Relaxed surfaces of MgAs2O6 (P-31m)

Miller indices refer to the conventional cell with roughly a = 4.8 Å, c = 4.5 Å. A slab's termination, or an adsorbate's site, needn't be the most stable one. Unless it was free, the lattice is the bulk crystal's, which may come from another functional.

A (10-12) slab (12 As, 6 Mg and 36 O atoms), relaxed in r2SCAN+rVV10:
54
Lattice="4.7634 0 0 0 9.4047 0 0 0 25.9946" pbc="T T F"
O 1.96 0.907 7.06
O 2.792 3.89 7.266
As 2.09 2.495 7.845
O 3.898 8.641 7.76
Mg 2.446 5.656 8.226
O 1.536 7.668 8.233
O 0.602 2.882 8.411
As 2.442 9.3 8.547
O 4.177 6.303 9.04
O 3.042 1.608 9.068
As 0.022 8.062 9.211
O 0.904 0.213 9.513
O 1.526 5.052 9.892
Mg 4.743 2.121 10.087
O 3.266 8.624 10.08
O 3.872 4.093 10.42
As 0.003 5.671 10.675
O 0.671 7.351 10.805
O 1.717 2.791 11.172
As 2.383 4.479 11.402
O 3.251 6.082 11.611
O 3.897 1.455 11.848
Mg 2.385 7.988 11.908
O 0.856 5.076 12.193
O 1.514 0.473 12.348
As 2.379 2.055 12.68
O 3.04 3.751 12.937
O 4.105 8.536 13.057
As 0.003 0.828 13.315
O 0.868 2.409 13.646
O 1.526 7.211 13.802
O 3.248 1.428 14.146
Mg 4.76 4.299 14.087
O 3.894 6.205 14.384
As 4.762 7.808 14.593
O 0.665 0.091 14.823
O 1.711 4.936 15.19
As 2.379 6.616 15.319
O 3.273 8.194 15.575
Mg 2.402 0.761 15.908
O 3.879 3.663 15.914
O 0.855 7.236 16.103
O 1.478 2.669 16.482
As 2.359 4.225 16.784
O 4.103 1.274 16.927
O 2.968 5.984 16.954
As 4.703 2.987 17.448
O 1.78 0 17.584
O 0.846 4.619 17.761
Mg 4.699 6.631 17.768
As 0.292 0.387 18.15
O 3.247 3.646 18.234
O 4.353 8.397 18.728
O 0.421 1.975 18.934

A (0001) slab (12 As, 6 Mg and 36 O atoms), relaxed in r2SCAN+rVV10:
54
Lattice="4.7634 0 0 0 8.2504 0 0 0 27.8635" pbc="T T F"
Mg 0.017 0 7.822
O 1.845 0 8.325
O 3.856 1.565 8.355
O 1.476 2.541 8.372
O 4.167 4.125 8.404
O 1.476 5.709 8.372
O 3.856 6.685 8.355
As 2.371 1.418 9.419
As 0.022 2.792 9.385
As 0.022 5.459 9.385
As 2.371 6.833 9.419
O 3.062 0 10.369
O 0.836 1.449 10.406
O 3.256 2.632 10.422
O 0.698 4.125 10.45
O 3.256 5.619 10.422
O 0.836 6.801 10.406
Mg 4.758 0 11.69
Mg 2.397 4.125 11.668
O 1.732 0 12.918
O 3.898 1.496 12.922
O 1.519 2.627 12.919
O 4.11 4.125 12.921
O 1.519 5.623 12.919
O 3.898 6.755 12.922
As 2.381 1.375 13.933
As 0.001 2.75 13.93
As 0.001 5.5 13.93
As 2.381 6.875 13.933
O 3.035 0 14.942
O 0.863 1.498 14.944
O 3.247 2.63 14.942
O 0.65 4.125 14.946
O 3.247 5.621 14.942
O 0.863 6.752 14.944
Mg 4.748 0 16.195
Mg 2.387 4.125 16.174
O 1.684 0 17.414
O 3.889 1.493 17.441
O 3.889 6.757 17.441
O 1.546 2.676 17.457
O 4.083 4.125 17.494
O 1.546 5.574 17.457
As 0.01 2.708 18.445
As 0.01 5.543 18.445
As 2.36 1.334 18.478
As 2.36 6.917 18.478
O 2.978 0 19.46
O 0.906 1.584 19.491
O 3.289 2.56 19.508
O 0.537 4.125 19.539
O 3.289 5.691 19.508
O 0.906 6.666 19.491
Mg 2.365 4.125 20.042

A (10-11) slab (8 As, 4 Mg and 24 O atoms), relaxed in r2SCAN+rVV10:
36
Lattice="4.7634 0 0 2.3817 6.1154 0 0 0 25.6564" pbc="T T F"
O 6.2 5.988 7.184
O 2.997 2.368 7.336
As 2.487 0.876 7.897
O 3.907 5.321 7.872
Mg 4.609 3.297 8.276
O 0.838 1.417 8.43
As 2.395 5.879 8.678
O 1.727 4.214 9.073
O 3.274 0.617 9.456
O 3.896 3.225 10.2
O 3.068 5.719 10.396
As 2.378 4.07 10.77
O 1.517 2.468 11.035
Mg 2.374 0.53 11.336
O 5.632 4.728 11.558
As 4.766 3.135 11.805
O 4.113 1.462 12.152
O 3.249 3.977 12.383
O 1.514 0.456 13.273
O 5.414 2.97 13.505
As 4.76 1.298 13.851
O 6.276 5.82 14.098
Mg 2.389 3.903 14.32
O 3.246 1.965 14.621
As 2.386 0.363 14.886
O 4.077 4.829 15.26
O 0.867 1.207 15.457
O 1.489 3.816 16.2
O 3.037 0.218 16.583
As 4.75 4.669 16.978
O 3.926 3.015 17.226
Mg 4.918 1.135 17.381
As 2.276 3.557 17.759
O 3.238 5.227 17.785
O 1.767 2.065 18.32
O 5.708 4.56 18.472

A (11-22) slab (14 As, 7 Mg and 42 O atoms), relaxed in r2SCAN+rVV10:
63
Lattice="6.5628 0 0 0 8.2504 0 0 0 24.7173" pbc="T T F"
O 5.468 0 6.967
O 5.032 2.448 7.309
O 5.032 5.802 7.309
O 1.13 2.568 7.353
O 1.13 5.683 7.353
O 1.153 0 7.609
As 6.513 1.424 7.594
As 6.513 6.826 7.594
Mg 3.227 0 7.675
Mg 1.361 4.125 8.715
O 3.481 4.125 8.703
O 3.317 1.496 8.951
As 4.643 2.751 9.028
As 4.643 5.499 9.028
O 3.317 6.754 8.951
O 5.995 1.439 9.291
O 5.83 4.125 9.279
O 5.995 6.812 9.291
O 1.754 0 10.44
O 1.608 2.631 10.578
O 1.608 5.619 10.578
As 2.917 1.389 10.732
As 2.917 6.862 10.732
Mg 6.205 0 10.789
O 4.251 2.648 10.82
O 4.251 5.603 10.82
O 4.088 0 11.004
O 0.025 4.125 12.07
O 6.432 1.506 12.216
O 6.432 6.745 12.216
As 1.201 2.763 12.359
Mg 4.482 4.125 12.359
As 1.201 5.487 12.359
O 2.532 1.506 12.501
O 2.532 6.745 12.501
O 2.376 4.125 12.648
O 4.877 0 13.713
Mg 2.76 0 13.928
O 4.714 2.648 13.898
O 4.714 5.603 13.898
As 6.047 1.389 13.985
As 6.047 6.862 13.985
O 0.794 2.631 14.139
O 0.794 5.619 14.139
O 0.648 0 14.278
O 2.97 1.439 15.426
O 3.135 4.125 15.438
O 2.97 6.812 15.426
As 4.321 2.751 15.689
As 4.321 5.499 15.689
O 5.647 1.496 15.766
O 5.647 6.754 15.766
Mg 1.041 4.125 16.002
O 5.483 4.125 16.014
Mg 5.738 0 17.042
O 1.249 0 17.109
As 2.451 1.424 17.123
As 2.451 6.826 17.123
O 3.932 2.448 17.408
O 1.272 2.568 17.364
O 1.272 5.683 17.364
O 3.932 5.802 17.408
O 3.497 0 17.75
